Relaxed structures from a DFT study of the ligand transfer F* + AlCl2(CH3) → Cl* + AlFCl(CH3), which hands Cl to the added Al atom (originally bonded to 5 F) on α-AlF3(01-12) with one added AlF3 unit

They can include metastable forms and reference structures, such as a clean host or a free molecule. Learned potentials proposed many of the starting structures, and made any amorphous part.

A slab (Al50CCl2F147H3), relaxed in r2SCAN+rVV10 with the first 56 atoms held:
203
Lattice="13.872 0 0 0.5614 13.8607 0 0 0 27.5" pbc="T T F"
F 6.68 0.451 6
F 13.616 0.451 6.001
F 3.353 3.916 6
F 10.285 3.914 6.001
F 6.958 7.379 6.001
F 13.898 7.383 6
F 3.633 10.847 6
F 10.57 10.849 6
F 1.965 0.369 7.363
F 8.901 0.369 7.363
F 3.991 1.794 7.396
F 10.927 1.794 7.397
F 5.574 3.834 7.363
F 12.509 3.834 7.362
F 0.663 5.26 7.395
F 7.6 5.259 7.396
F 2.246 7.3 7.363
F 9.181 7.299 7.362
F 4.272 8.725 7.396
F 11.207 8.725 7.395
F 5.854 10.765 7.363
F 12.791 10.765 7.363
F 0.944 12.19 7.396
F 7.88 12.19 7.396
Al 0.153 0.141 7.579
Al 7.089 0.141 7.579
Al 3.762 3.606 7.579
Al 10.697 3.606 7.58
Al 0.434 7.072 7.579
Al 7.37 7.071 7.579
Al 4.042 10.536 7.579
Al 10.978 10.537 7.579
Al 3.605 0.18 7.966
Al 10.541 0.18 7.967
Al 0.277 3.646 7.966
Al 7.214 3.645 7.967
Al 3.886 7.111 7.966
Al 10.822 7.111 7.965
Al 0.559 10.576 7.966
Al 7.494 10.576 7.966
F 6.93 1.913 8.076
F 13.866 1.913 8.076
F 2.002 3.298 8.083
F 8.938 3.297 8.086
F 3.603 5.378 8.076
F 10.539 5.378 8.075
F 5.611 6.763 8.085
F 12.546 6.763 8.082
F 7.211 8.843 8.075
F 14.147 8.843 8.077
F 2.283 10.227 8.084
F 9.219 10.228 8.083
F 3.883 12.308 8.076
F 10.819 12.308 8.077
F 5.891 13.693 8.084
F 12.827 13.693 8.084
F 4.068 3.348 9.448
F 0.818 6.841 9.4
F 4.415 10.252 9.42
F 11.352 10.28 9.427
F 8.042 13.724 9.418
F 11.004 3.368 9.457
F 7.721 6.82 9.463
F 1.082 13.781 9.463
F 3.291 0.619 9.604
F 10.257 0.597 9.63
F 13.914 4.027 9.609
F 6.979 4.095 9.608
F 3.583 7.529 9.617
F 10.494 7.525 9.61
F 7.18 10.976 9.622
F 14.117 10.958 9.623
F 5.476 0.585 10.847
F 4.562 12.385 10.834
F 7.657 1.998 10.872
F 4.262 5.46 10.89
F 11.202 5.478 10.935
F 5.727 7.519 10.937
F 12.656 7.586 10.861
F 2.401 10.971 10.891
F 9.334 10.998 10.886
F 11.504 12.416 10.906
F 12.411 0.61 10.952
F 0.947 8.938 10.952
F 7.862 8.929 10.957
Al 7.226 0.264 11.133
F 0.711 2.015 11.087
F 2.135 4.061 11.118
F 9.078 4.077 11.097
Al 0.53 7.214 11.119
Al 4.151 10.653 11.135
Al 11.089 10.678 11.145
Al 0.287 0.254 11.226
Al 3.903 3.718 11.206
Al 10.831 3.734 11.229
Al 7.471 7.186 11.222
Al 3.758 0.253 11.303
Al 7.339 3.724 11.328
Al 0.377 3.771 11.345
Al 10.943 7.223 11.337
Al 10.694 0.283 11.385
F 13.944 5.54 11.438
Al 4.006 7.189 11.352
Al 0.685 10.663 11.378
Al 7.622 10.664 11.363
F 5.621 3.313 11.456
F 12.534 3.33 11.47
F 3.507 2 11.648
F 7.063 5.47 11.634
F 2.246 6.859 11.583
F 9.199 6.868 11.618
F 3.758 8.959 11.618
F 10.673 8.987 11.598
F 12.8 10.336 11.631
F 5.864 10.352 11.623
F 7.377 12.434 11.614
F 14.305 12.4 11.587
F 2.587 13.76 11.596
F 9.494 13.796 11.626
F 10.403 2.032 11.656
F 6.895 0.728 12.884
F 14.109 7.511 12.907
F 3.838 11.132 12.878
F 10.783 11.158 12.883
F 13.886 0.495 12.984
F 10.838 4.119 13.031
F 3.943 4.157 12.963
F 11.354 6.994 13.037
F 7.197 7.56 12.992
F 4.787 13.751 12.996
F 11.07 0.038 13.12
F 7.49 3.397 13.074
F 0.386 3.907 13.099
F 4.371 6.915 13.064
F 1.061 10.424 13.117
F 8.001 10.407 13.085
F 2.196 0.645 14.256
F 4.347 2.037 14.33
F 2.343 7.518 14.341
F 9.047 0.636 14.429
F 9.302 7.623 14.371
F 4.512 9.042 14.405
F 11.483 9.106 14.353
F 5.973 11.03 14.446
F 8.152 12.512 14.402
Al 7.32 0.369 14.521
F 2.226 3.404 14.459
F 7.789 5.503 14.472
Al 4.24 10.773 14.519
Al 11.187 10.828 14.531
F 12.937 11.049 14.496
F 11.249 2.155 14.599
Al 0.622 7.318 14.582
F 1.275 12.509 14.602
Al 3.912 0.329 14.729
Al 0.429 0.395 14.738
F 13.92 2.133 14.692
Al 3.954 3.775 14.72
Al 7.585 7.288 14.729
F 9.199 3.463 14.826
Al 7.462 3.764 14.837
Al 10.922 3.889 14.818
Al 11.049 7.385 14.842
Al 0.535 3.813 14.884
F 5.715 4.044 14.886
Al 4.099 7.277 14.878
Al 7.755 10.764 14.916
Al 10.834 0.399 14.971
F 0.924 5.591 14.992
F 10.631 5.627 14.985
Al 0.826 10.779 14.984
F 5.669 0.042 15.12
F 12.673 4.199 15.119
F 3.715 5.493 15.091
F 5.869 6.968 15.098
F 12.839 7.007 15.05
F 0.51 8.961 15.147
F 7.379 9.009 15.131
F 2.637 10.453 15.139
F 9.56 10.467 15.104
F 4.112 12.457 15.12
F 11.038 12.458 15.144
F 12.607 0.067 15.201
F 7.155 1.997 15.195
F 1.063 0.814 16.42
F 3.501 0.834 16.392
F 3.571 3.255 16.427
F 10.888 7.807 16.449
F 3.749 7.7 16.455
F 7.478 11.23 16.493
F 10.434 0.741 16.556
F 1.05 3.373 16.566
F 7.569 4.035 16.621
F 0.537 11.079 16.593
Al 2.28 2.061 16.986
Cl 8.143 6.914 17.066
Cl 10.595 3.98 17.274
Al 8.619 4.87 17.777
F 2.339 2.031 18.614
C 8.173 4.612 19.62
H 7.119 4.831 19.803
H 8.366 3.585 19.936
H 8.759 5.269 20.267

A slab (Al49ClF146), relaxed in r2SCAN+rVV10 with the first 56 atoms held:
196
Lattice="13.872 0 0 0.5614 13.8607 0 0 0 27.5" pbc="T T F"
F 6.68 0.451 6
F 13.616 0.451 6.001
F 3.353 3.916 6
F 10.285 3.914 6.001
F 6.958 7.379 6.001
F 13.898 7.383 6
F 3.633 10.847 6
F 10.57 10.849 6
F 1.965 0.369 7.363
F 8.901 0.369 7.363
F 3.991 1.794 7.396
F 10.927 1.794 7.397
F 5.574 3.834 7.363
F 12.509 3.834 7.362
F 0.663 5.26 7.395
F 7.6 5.259 7.396
F 2.246 7.3 7.363
F 9.181 7.299 7.362
F 4.272 8.725 7.396
F 11.207 8.725 7.395
F 5.854 10.765 7.363
F 12.791 10.765 7.363
F 0.944 12.19 7.396
F 7.88 12.19 7.396
Al 0.153 0.141 7.579
Al 7.089 0.141 7.579
Al 3.762 3.606 7.579
Al 10.697 3.606 7.58
Al 0.434 7.072 7.579
Al 7.37 7.071 7.579
Al 4.042 10.536 7.579
Al 10.978 10.537 7.579
Al 3.605 0.18 7.966
Al 10.541 0.18 7.967
Al 0.277 3.646 7.966
Al 7.214 3.645 7.967
Al 3.886 7.111 7.966
Al 10.822 7.111 7.965
Al 0.559 10.576 7.966
Al 7.494 10.576 7.966
F 6.93 1.913 8.076
F 13.866 1.913 8.076
F 2.002 3.298 8.083
F 8.938 3.297 8.086
F 3.603 5.378 8.076
F 10.539 5.378 8.075
F 5.611 6.763 8.085
F 12.546 6.763 8.082
F 7.211 8.843 8.075
F 14.147 8.843 8.077
F 2.283 10.227 8.084
F 9.219 10.228 8.083
F 3.883 12.308 8.076
F 10.819 12.308 8.077
F 5.891 13.693 8.084
F 12.827 13.693 8.084
F 11.038 3.35 9.423
F 0.808 6.827 9.412
F 7.744 6.805 9.427
F 4.416 10.258 9.421
F 11.35 10.27 9.426
F 8.038 13.734 9.422
F 4.096 3.347 9.453
F 1.081 13.77 9.462
F 3.294 0.617 9.606
F 10.249 0.606 9.62
F 13.896 4.039 9.612
F 6.957 4.065 9.625
F 3.563 7.535 9.611
F 10.502 7.534 9.613
F 7.179 10.993 9.618
F 14.121 10.966 9.624
F 4.565 12.391 10.842
F 5.474 0.592 10.855
F 12.408 0.603 10.942
F 7.654 2.008 10.905
F 4.27 5.471 10.869
F 11.205 5.486 10.894
F 5.727 7.522 10.867
F 12.658 7.568 10.889
F 0.941 8.929 10.938
F 7.87 8.942 10.9
F 2.403 10.971 10.893
F 9.337 10.995 10.886
F 11.497 12.409 10.88
F 0.694 2.015 11.039
F 9.082 4.091 10.983
Al 7.222 0.274 11.141
F 2.131 4.052 11.08
Al 0.537 7.204 11.135
Al 7.472 7.198 11.145
Al 4.155 10.66 11.139
Al 11.091 10.675 11.143
Al 0.287 0.254 11.223
Al 3.914 3.728 11.204
Al 10.819 3.737 11.156
Al 3.759 0.261 11.312
Al 4.012 7.195 11.339
Al 10.944 7.219 11.347
Al 10.686 0.28 11.357
Al 7.367 3.735 11.382
Al 0.381 3.759 11.351
Al 0.688 10.658 11.373
Al 7.624 10.673 11.357
F 12.516 3.361 11.493
F 13.966 5.526 11.494
F 3.517 2.011 11.64
F 10.405 2.042 11.628
F 5.643 3.352 11.555
F 7.084 5.499 11.626
F 2.255 6.864 11.596
F 9.19 6.885 11.61
F 3.767 8.963 11.612
F 10.683 8.98 11.613
F 5.87 10.349 11.62
F 12.802 10.337 11.622
F 7.378 12.437 11.618
F 14.314 12.4 11.611
F 2.587 13.772 11.599
F 9.491 13.796 11.61
F 6.895 0.732 12.888
F 3.856 4.205 12.928
F 10.717 4.194 12.941
F 14.099 7.516 12.925
F 7.149 7.649 12.886
F 3.847 11.141 12.883
F 10.784 11.143 12.883
F 0.041 0.564 12.973
F 4.764 13.763 13.011
F 7.718 3.482 13.121
F 0.388 3.798 13.122
F 4.41 6.943 13.051
F 11.324 6.956 13.065
F 1.065 10.358 13.098
F 8 10.403 13.084
F 11.612 13.853 13.069
F 2.189 0.636 14.347
F 4.346 2.057 14.288
F 2.343 7.496 14.337
F 9.063 0.636 14.4
F 11.267 2.148 14.379
F 9.287 7.587 14.383
F 4.516 9.059 14.392
F 11.45 9.08 14.407
F 5.985 11.024 14.441
F 1.271 12.46 14.447
F 8.146 12.534 14.43
Al 7.327 0.409 14.532
F 2.266 3.42 14.491
F 7.863 5.605 14.495
Al 7.547 7.336 14.54
Al 4.245 10.796 14.531
Al 11.182 10.82 14.535
F 12.929 11.011 14.459
Al 10.955 3.862 14.63
F 5.763 4.076 14.616
Al 0.621 7.314 14.598
Al 0.422 0.327 14.732
Al 4.018 3.809 14.678
Al 3.927 0.365 14.755
F 0.112 2.077 14.831
Al 10.835 0.395 14.892
Al 0.58 3.768 14.925
Al 4.112 7.297 14.875
Al 11.033 7.348 14.891
Al 0.828 10.768 14.948
Al 7.756 10.781 14.926
Al 7.514 3.844 14.998
F 0.882 5.569 14.969
F 12.58 0.003 15.067
F 5.68 0.074 15.123
F 9.321 3.509 15.107
F 12.662 4.094 15.148
F 3.767 5.527 15.068
F 10.727 5.55 15.091
F 5.915 7.012 15.106
F 12.831 7.034 15.099
F 7.427 8.984 15.147
F 2.642 10.466 15.141
F 9.551 10.477 15.106
F 4.139 12.478 15.146
F 11.032 12.457 15.143
F 7.202 2.028 15.184
F 0.531 8.957 15.174
F 3.6 0.947 16.412
F 3.717 3.358 16.405
F 3.757 7.743 16.439
F 10.539 0.87 16.46
F 10.737 7.745 16.479
F 0.526 11.153 16.535
F 7.461 11.209 16.504
F 1.167 3.426 16.613
F 7.366 4.227 16.606
Cl 0.924 0.483 16.991
Al 2.483 2.218 17.127
F 2.701 2.362 18.734
